Relaxed structures: Fm-3m Pd(110) on P31c Si3N4(10-10)

4 cells of Pd(110) on 1 of Si3N4(10-10), with [1-10] along [0001]; the film is strained by +1.8% and −0.6% in the plane and −0.1% along its normal. The learned potential PET-MAD placed the film on the substrate, for up to three pairs of terminations. DFT then relaxed up to 6 Å on each side of the interface, with the rest of the substrate held and the rest of the film rigid, and the same atoms of each slab alone.

The interface (N48Pd36Si36), relaxed in r2SCAN+rVV10:
120
Lattice="5.6136 0 0 0 7.7442 0 0 0 44.8" pbc="T T F"
Si 5.57 0.753 6.918
N 1.598 1.053 7.06
N 2.188 3.832 7.195
N 4.275 1.631 7.39
N 0.08 6.882 7.41
Si 2.639 2.337 7.542
N 2.951 6.314 7.767
Si 1.681 7.311 8.021
Si 2.659 4.718 8.51
Si 4.455 6.425 8.529
Si 4.406 1.581 9.209
N 4.346 4.861 9.206
N 2.893 2.305 9.359
N 0.167 2.429 9.697
N 1.585 7.73 9.69
N 4.462 7.704 9.704
N 1.467 4.974 9.824
Si 5.582 4.106 10.135
Si 1.6 1.611 10.221
Si 1.617 6.413 10.774
Si 4.442 7.4 11.376
N 0.223 6.506 11.795
N 3.018 6.502 11.772
N 1.53 1.687 11.943
N 5.298 3.872 11.867
N 4.337 1.158 12.248
Si 5.612 2.301 12.518
Si 5.612 5.221 12.902
Si 2.806 1.349 13.068
Si 2.806 6.173 13.452
N 1.53 5.03 13.722
N 4.337 5.559 14.028
N 2.491 0 14.103
N 3.025 2.628 14.226
N 0.218 2.664 14.205
Si 1.64 3.558 14.639
Si 4.447 2.557 15.217
Si 2.806 0.222 15.789
Si 4.447 5.501 15.76
N 4.337 1.028 16.033
N 1.644 3.872 16.338
N 4.45 3.872 16.338
N 3.025 6.324 16.317
N 0.218 6.324 16.359
N 1.53 1.028 16.644
Si 5.612 0.222 16.888
Si 1.64 5.501 16.917
Si 1.64 2.557 17.46
Si 4.447 3.558 18.038
N 0.218 2.628 18.451
N 3.025 2.664 18.472
N 5.298 0 18.574
N 1.53 5.559 18.649
N 4.337 5.03 18.954
Si 5.612 6.173 19.225
Si 5.612 1.349 19.609
Si 2.806 5.221 19.775
Si 2.806 2.301 20.159
N 1.53 1.158 20.429
N 4.329 1.677 20.719
N 2.487 3.882 20.815
N 0.227 6.527 20.911
N 3.031 6.503 20.927
Si 1.647 7.424 21.354
Si 4.453 6.451 21.919
Si 4.443 1.648 22.448
Si 2.789 4.135 22.504
N 4.321 4.942 22.767
N 1.672 0.005 23.05
N 4.481 0.018 23.032
N 0.209 2.52 22.975
N 3.023 2.48 22.99
N 1.528 4.937 23.422
Si 1.611 1.659 23.51
Si 5.602 4.133 23.601
Si 1.696 6.478 24.287
Si 4.48 7.416 24.741
N 1.535 1.856 25.218
N 5.176 3.849 25.287
N 3.118 6.516 25.257
N 0.322 6.687 25.287
N 4.315 1.294 25.489
Si 0.059 2.34 26.026
Si 2.925 2.165 26.187
Pd 3.407 4.441 26.328
Pd 0.659 4.822 26.712
Pd 3.182 7.688 27.131
Pd 0.472 0.029 27.195
Pd 4.633 2.437 28.172
Pd 1.776 2.459 28.183
Pd 1.922 5.991 28.576
Pd 4.666 5.984 28.576
Pd 3.227 0.418 29.741
Pd 0.422 0.395 29.775
Pd 3.247 4.127 29.844
Pd 0.442 4.157 29.838
Pd 1.808 2.265 31.148
Pd 4.62 2.262 31.162
Pd 1.788 6.176 31.213
Pd 4.586 6.18 31.214
Pd 0.372 0.348 32.559
Pd 3.179 0.348 32.559
Pd 0.372 4.22 32.559
Pd 3.179 4.22 32.559
Pd 1.777 2.284 33.9
Pd 4.584 2.284 33.9
Pd 1.777 6.157 33.9
Pd 4.584 6.157 33.9
Pd 0.377 0.349 35.267
Pd 3.184 0.349 35.267
Pd 0.377 4.222 35.267
Pd 3.184 4.222 35.267
Pd 1.781 2.284 36.675
Pd 4.588 2.284 36.675
Pd 1.781 6.157 36.675
Pd 4.588 6.157 36.675
Pd 0.378 0.348 37.934
Pd 3.185 0.348 37.934
Pd 0.378 4.22 37.934
Pd 3.185 4.22 37.934

The strained slab of Fm-3m Pd(110) alone (Pd36), relaxed in r2SCAN+rVV10:
36
Lattice="5.6136 0 0 0 7.7442 0 0 0 24" pbc="T T F"
Pd 0.378 0.396 6.63
Pd 3.185 0.397 6.63
Pd 0.378 4.269 6.629
Pd 3.185 4.269 6.629
Pd 1.777 2.332 7.866
Pd 4.584 2.332 7.866
Pd 1.777 6.204 7.865
Pd 4.584 6.204 7.866
Pd 0.367 0.396 9.281
Pd 3.173 0.396 9.281
Pd 0.366 4.268 9.28
Pd 3.173 4.268 9.28
Pd 1.765 2.331 10.641
Pd 4.572 2.331 10.641
Pd 1.765 6.203 10.641
Pd 4.572 6.203 10.642
Pd 0.36 0.395 12.009
Pd 3.167 0.395 12.009
Pd 0.36 4.267 12.009
Pd 3.167 4.267 12.009
Pd 1.765 2.332 13.349
Pd 4.572 2.332 13.349
Pd 1.765 6.204 13.349
Pd 4.572 6.204 13.349
Pd 0.365 0.397 14.716
Pd 3.172 0.397 14.716
Pd 0.365 4.269 14.716
Pd 3.172 4.269 14.716
Pd 1.769 2.332 16.124
Pd 4.576 2.332 16.124
Pd 1.769 6.204 16.124
Pd 4.576 6.204 16.124
Pd 0.366 0.395 17.384
Pd 3.173 0.395 17.384
Pd 0.366 4.267 17.384
Pd 3.173 4.267 17.384

The interface (N48Pd36Si36), relaxed in r2SCAN+rVV10:
120
Lattice="5.6136 0 0 0 7.7442 0 0 0 46.08" pbc="T T F"
N 0.843 6.242 6.888
N 1.518 1.291 7.071
N 2.784 3.973 7.469
Si 0.678 0.008 7.579
Si 1.839 5.329 7.771
Si 1.753 2.566 8.08
Si 4.159 3.574 8.738
N 0.137 2.799 8.975
N 5.445 0 9.121
N 3.015 2.407 9.278
N 1.544 5.553 9.444
N 4.273 5.07 9.643
Si 5.596 6.179 9.898
Si 5.58 1.431 10.166
Si 2.796 5.232 10.561
Si 2.785 2.238 10.928
N 1.443 1.181 11.14
N 4.348 1.651 11.427
N 2.494 3.848 11.532
N 0.181 6.541 11.586
N 2.994 6.516 11.681
Si 1.587 7.454 12.042
Si 4.447 6.429 12.628
Si 4.447 1.629 13.171
Si 2.806 4.094 13.2
N 4.337 4.9 13.444
N 1.644 0 13.749
N 4.45 0 13.749
N 3.025 2.452 13.728
N 0.218 2.452 13.77
N 1.53 4.9 14.054
Si 1.64 1.629 14.327
Si 5.612 4.094 14.299
Si 1.64 6.429 14.87
Si 4.447 7.431 15.449
N 0.218 6.5 15.862
N 3.025 6.536 15.883
N 5.298 3.872 15.985
N 1.53 1.687 16.06
N 4.337 1.158 16.365
Si 5.612 2.301 16.636
Si 5.612 5.221 17.02
Si 2.806 1.349 17.185
Si 2.806 6.173 17.569
N 1.53 5.03 17.84
N 4.337 5.559 18.145
N 2.491 0 18.22
N 3.025 2.628 18.343
N 0.218 2.664 18.322
Si 1.64 3.558 18.756
Si 4.447 2.557 19.334
Si 2.806 0.222 19.906
Si 4.447 5.501 19.878
N 4.337 1.028 20.151
N 3.025 6.324 20.435
N 1.644 3.872 20.456
N 4.45 3.872 20.456
N 0.218 6.324 20.477
N 1.53 1.028 20.761
Si 5.612 0.222 21.005
Si 1.64 5.501 21.034
Si 1.641 2.558 21.571
Si 4.457 3.563 22.156
N 0.222 2.625 22.563
N 3.025 2.675 22.585
N 5.298 0.002 22.696
N 1.525 5.542 22.763
N 4.345 5.019 23.088
Si 0.008 6.176 23.356
Si 0.01 1.352 23.724
Si 2.801 5.221 23.892
Si 2.788 2.325 24.261
N 1.538 1.168 24.539
N 4.353 1.763 24.846
N 2.441 3.87 24.95
N 3.067 6.543 24.955
N 0.256 6.565 25.038
Si 1.69 7.438 25.48
Si 4.457 6.39 26.008
Si 4.354 1.565 26.552
Si 2.904 4.004 26.616
N 4.4 4.837 26.69
N 4.277 7.686 27.118
N 3.079 2.427 27.278
Pd 2.188 0.222 27.66
Pd 2.12 5.241 28.331
Pd 5.542 1.154 28.414
Pd 5.093 4.934 28.569
Pd 3.574 2.896 29.344
Pd 0.941 3.073 29.739
Pd 3.747 6.991 29.761
Pd 0.878 6.928 29.911
Pd 2.305 1.15 31.044
Pd 5.104 1.197 31.126
Pd 2.358 4.973 31.102
Pd 5.121 4.949 31.153
Pd 3.706 3.05 32.408
Pd 0.928 3.059 32.486
Pd 0.929 6.945 32.523
Pd 3.732 6.954 32.465
Pd 2.336 1.131 33.857
Pd 5.143 1.131 33.857
Pd 2.336 5.003 33.857
Pd 5.143 5.003 33.857
Pd 0.934 3.068 35.197
Pd 3.741 3.068 35.197
Pd 0.934 6.94 35.197
Pd 3.741 6.94 35.197
Pd 2.342 1.133 36.564
Pd 5.149 1.133 36.564
Pd 2.342 5.005 36.564
Pd 5.149 5.005 36.564
Pd 0.939 3.068 37.972
Pd 3.745 3.068 37.972
Pd 0.939 6.94 37.972
Pd 3.745 6.94 37.972
Pd 2.342 1.131 39.232
Pd 5.149 1.131 39.232
Pd 2.342 5.003 39.232
Pd 5.149 5.003 39.232
